Relaxed structures: P-31m SrSb2O6(10-12) on R-3 MgTiO3(01-12)

1 cell of SrSb2O6(10-12) on 2 of MgTiO3(01-12), with [1-210] along [2-1-10]; the film is strained by +2.7% and −4.6% in the plane and +1.4% along its normal. The learned potential PET-MAD placed the film on the substrate, for up to three pairs of terminations. DFT then relaxed up to 6 Å on each side of the interface, with the rest of the substrate held and the rest of the film rigid, and the same atoms of each slab alone.

The interface (20 Mg, 108 O, 16 Sb, 8 Sr and 20 Ti atoms), relaxed in r2SCAN+rVV10:
172
Lattice="5.0446 0 0 0 10.8916 0 0 0 50.4" pbc="T T F"
O 4.338 3.89 6.749
O 4.338 9.336 6.749
O 3.439 1.094 6.874
O 3.439 6.54 6.874
Mg 2.654 2.95 7.179
Mg 2.654 8.396 7.179
Ti 4.856 0.079 7.274
Ti 4.856 5.525 7.274
O 1.063 1.642 7.745
O 1.063 7.088 7.745
O 1.584 4.521 7.897
O 1.584 9.967 7.897
Ti 2.415 0.558 8.628
Mg 0.066 3.153 8.639
Ti 2.415 6.004 8.628
Mg 0.066 8.599 8.639
O 4.203 5.251 8.997
O 4.203 10.697 8.997
O 3.238 2.476 9.119
O 3.238 7.921 9.119
O 1.809 0.663 10.382
O 1.809 6.109 10.382
O 0.849 3.347 10.519
O 0.849 8.793 10.519
Ti 2.535 2.595 10.815
Mg 5.041 5.286 10.835
Ti 2.535 8.041 10.815
Mg 5.041 10.732 10.835
O 4.061 1.432 11.641
O 3.511 3.998 11.555
O 4.061 6.878 11.641
O 3.511 9.444 11.555
Mg 2.522 0.131 12.366
Ti 0 2.844 12.372
Mg 2.522 5.576 12.366
Ti 0 8.29 12.372
O 1.681 2.078 12.661
O 1.681 7.523 12.661
O 0.697 4.775 12.776
O 0.697 10.221 12.776
O 4.348 2.989 14.101
O 4.348 8.435 14.101
O 3.364 0.241 14.216
O 3.364 5.687 14.216
Mg 2.522 2.188 14.51
Ti 0 4.92 14.505
Mg 2.522 7.634 14.51
Ti 0 10.366 14.505
O 0.984 0.886 15.235
O 0.984 6.332 15.235
O 1.538 3.769 15.333
O 1.538 9.215 15.333
Mg 0 2.467 16.057
Ti 2.522 5.181 16.063
Mg 0 7.913 16.057
Ti 2.522 10.626 16.063
O 4.203 4.414 16.352
O 4.203 9.86 16.352
O 3.219 1.666 16.467
O 3.219 7.112 16.467
O 1.826 5.325 17.792
O 1.826 10.771 17.792
O 0.842 2.578 17.907
O 0.842 8.023 17.907
Ti 2.522 1.811 18.196
Mg 0 4.525 18.202
Ti 2.522 7.257 18.196
Mg 0 9.97 18.202
O 3.51 3.215 18.925
O 3.497 8.663 18.935
O 4.058 0.651 19.027
O 4.056 6.107 19.025
Mg 2.505 10.25 19.75
Ti 5.042 2.068 19.751
Mg 2.547 4.801 19.758
Ti 5.033 7.509 19.77
O 1.68 1.291 20.028
O 1.662 6.751 20.069
O 0.731 3.996 20.157
O 0.674 9.433 20.214
O 4.378 2.183 21.447
O 4.294 7.623 21.476
O 3.396 4.896 21.624
O 3.303 10.379 21.649
Mg 2.524 1.458 21.842
Ti 0.115 4.159 21.916
Ti 5 9.601 21.934
Mg 2.452 6.834 21.953
O 0.934 0.102 22.671
O 1.586 2.991 22.732
O 0.989 5.584 22.732
O 1.458 8.415 22.85
Ti 2.748 4.394 23.449
Mg 4.886 7.132 23.392
Ti 2.506 9.839 23.435
Mg 5.04 1.743 23.468
O 4.327 3.599 23.585
O 4.065 9.002 23.621
O 3.215 1.012 23.808
O 3.246 6.128 24.026
O 1.989 10.276 25.262
Sb 2.323 1.63 25.39
O 2.523 3.549 25.39
O 0.459 1.655 25.505
O 4.27 8.952 26.284
Sr 2.678 5.786 26.388
O 1.768 7.983 26.936
Sb 2.661 9.772 27.007
O 3.043 0.919 27.084
O 4.598 6.488 27.662
Sb 0.131 8.418 27.919
O 1.078 10.164 28.123
Sr 0.086 1.548 28.457
O 1.744 4.905 28.507
O 3.598 9.295 28.741
O 4.283 3.928 29.034
Sb 0.155 5.691 29.369
O 0.708 7.596 29.644
O 2.045 2.371 29.93
Sb 2.681 4.246 30.141
O 3.579 6.006 30.428
O 4.313 0.874 30.821
Sr 2.699 8.382 30.906
O 1.091 5.029 30.984
O 1.787 10.734 31.406
Sb 2.696 1.611 31.67
O 3.315 3.502 31.877
O 4.6 9.206 32.279
Sb 0.177 0.203 32.483
O 1.087 1.97 32.75
Sr 0.176 4.321 33.248
O 1.782 7.675 33.17
O 3.613 0.969 33.326
O 4.309 6.673 33.748
Sb 0.173 8.442 34.012
O 0.793 10.333 34.219
O 2.078 5.145 34.621
Sb 2.699 7.034 34.825
O 3.609 8.801 35.092
O 4.304 3.615 35.512
Sr 2.699 0.261 35.59
O 1.091 7.8 35.668
O 1.787 2.613 36.09
Sb 2.696 4.381 36.355
O 3.315 6.272 36.561
O 4.6 1.084 36.963
Sb 0.177 2.974 37.168
O 1.087 4.741 37.434
Sr 0.176 7.091 37.933
O 1.782 10.446 37.854
O 3.613 3.739 38.011
O 4.315 9.441 38.44
Sb 0.175 0.324 38.685
O 0.809 2.201 38.886
O 2.091 7.925 39.408
Sb 2.711 9.801 39.529
O 3.624 0.674 39.788
Sr 2.699 3.136 40.207
O 4.355 6.435 40.295
O 1.087 10.572 40.342
O 1.82 5.424 40.899
Sb 2.746 7.174 41.175
O 3.318 9.129 41.335
O 4.684 3.817 41.468
Sb 0.202 5.728 41.996
O 1.12 7.54 42.245
O 2.073 2.156 42.285
Sr 0.26 10.034 42.5
O 3.672 6.54 42.806
Sb 0.482 2.827 42.946
O 4.684 1.302 43.599
O 0.74 4.644 43.627

The strained slab of P-31m SrSb2O6(10-12) alone (48 O, 16 Sb and 8 Sr atoms), relaxed in r2SCAN+rVV10:
72
Lattice="5.0446 0 0 0 10.8916 0 0 0 32" pbc="T T F"
O 3.269 3.206 6.783
O 2.139 10.791 6.807
Sb 2.416 1.714 7.477
O 4.258 8.908 7.622
Sr 2.635 5.374 7.911
O 0.871 2.435 8.183
O 1.766 7.908 8.178
Sb 2.688 9.71 8.436
O 3.267 0.724 8.947
O 4.609 6.325 9.088
Sb 0.144 8.275 9.246
O 1.071 10.019 9.525
O 1.798 4.885 10.081
O 3.583 9.015 10.127
Sr 0.188 1.418 10.229
O 4.303 3.892 10.629
Sb 0.175 5.653 10.889
O 0.789 7.527 11.012
O 2.09 2.361 11.53
Sb 2.711 4.242 11.732
O 3.622 6.007 11.982
O 4.305 0.798 12.423
Sr 2.713 8.36 12.482
O 1.105 5.007 12.56
O 1.802 10.712 12.982
Sb 2.711 1.589 13.246
O 3.33 3.48 13.452
O 4.615 9.184 13.854
Sb 0.192 0.181 14.059
O 1.101 1.948 14.325
O 1.796 7.653 14.745
Sr 0.191 4.299 14.824
O 3.628 0.947 14.902
O 4.324 6.651 15.324
Sb 0.188 8.42 15.588
O 0.807 10.311 15.794
O 2.093 5.123 16.196
Sb 2.714 7.012 16.401
O 3.624 8.779 16.667
O 4.319 3.593 17.087
Sr 2.713 0.239 17.166
O 1.105 7.778 17.244
O 1.802 2.591 17.666
Sb 2.711 4.359 17.93
O 3.33 6.25 18.136
O 4.615 1.062 18.538
Sb 0.192 2.951 18.743
O 1.101 4.719 19.009
O 1.796 10.424 19.429
Sr 0.191 7.069 19.508
O 3.628 3.717 19.586
O 4.33 9.419 20.016
Sb 0.19 0.301 20.261
O 0.824 2.179 20.462
O 2.105 7.903 20.984
Sb 2.726 9.779 21.104
O 3.639 0.652 21.363
Sr 2.714 3.114 21.783
O 4.37 6.413 21.87
O 1.101 10.55 21.918
O 1.835 5.402 22.474
Sb 2.761 7.152 22.75
O 3.333 9.107 22.91
O 4.699 3.795 23.044
Sb 0.217 5.706 23.571
O 1.135 7.518 23.821
O 2.088 2.134 23.86
Sr 0.275 10.012 24.075
O 3.687 6.518 24.381
Sb 0.497 2.805 24.522
O 4.699 1.28 25.174
O 0.754 4.622 25.202
